CaMgV2P4 (P4/mmm)

CaMgV2P4 was modelled from CaMgTi2P4 (P4/mmm; itself a randomly generated crystal) by replacing Ti by V.

Structure relaxed by PBE in a DFT program. Relaxed separately: the machine-learned potential MACE-MPA-0.

Computing times, on virtual CPUs of a shared Intel Xeon (Granite Rapids) server
Method | k-points | One run
PBE | 7×7×7 | 61 s on 1 CPU
MACE-MPA-0 | n/a | under 1 s on 1 CPU
One run is the wall time to compute the 8-atom cell from scratch, at fixed geometry with those k-points, plus any analysis of its bands, orbitals and charges, which differs between methods.

A machine-learned potential finds that this structure, once disturbed, distorts and gains at least 212 meV per atom. The density of states is a broadened average over interpolated bands, and can be 20% or more from the value at the Fermi level itself. PBE: This metal's shear constants change too much with the k-mesh or smearing to give. The formation energy's elemental references include orthorhombic P. Bulk CaMgV2P4 was computed with parallel spins. At its relaxed geometry under PBE, the lower of two antiparallel starts ends within 15 meV per magnetic atom, so the true order is left open.

Property | Method and value
Formation energy (eV/atom) | PBE gives −0.349, MACE-MPA-0 gives −0.342
Spin moment per atom (μB) | PBE gives 0.24
Volume per atom (Å³) | PBE gives 17.28, MACE-MPA-0 gives 17.46
Bulk modulus (GPa) | PBE gives 79, MACE-MPA-0 gives 70
Density of states at E_F (states/eV per atom) | PBE gives 0.77
Highest phonon at Γ (cm⁻¹) | PBE gives 470, MACE-MPA-0 gives 429

It has no band gap in PBE.

At 0 K, PBE finds it unstable, with imaginary vibration at the zone centre (down to 151i cm⁻¹).

data_CaMgV2P4
_symmetry_space_group_name_H-M 'P4/mmm'
_symmetry_Int_Tables_number 123
_cell_length_a 5.189
_cell_length_b 5.189
_cell_length_c 5.136
_cell_angle_alpha 90
_cell_angle_beta 90
_cell_angle_gamma 90
loop_
_atom_site_label
_atom_site_fract_x
_atom_site_fract_y
_atom_site_fract_z
Mg1 0.5 0.5 0.5
P1 0 0.5 0.5
P2 0 0 0
P3 0.5 0.5 0
Ca1 0 0 0.5
V1 0 0.5 0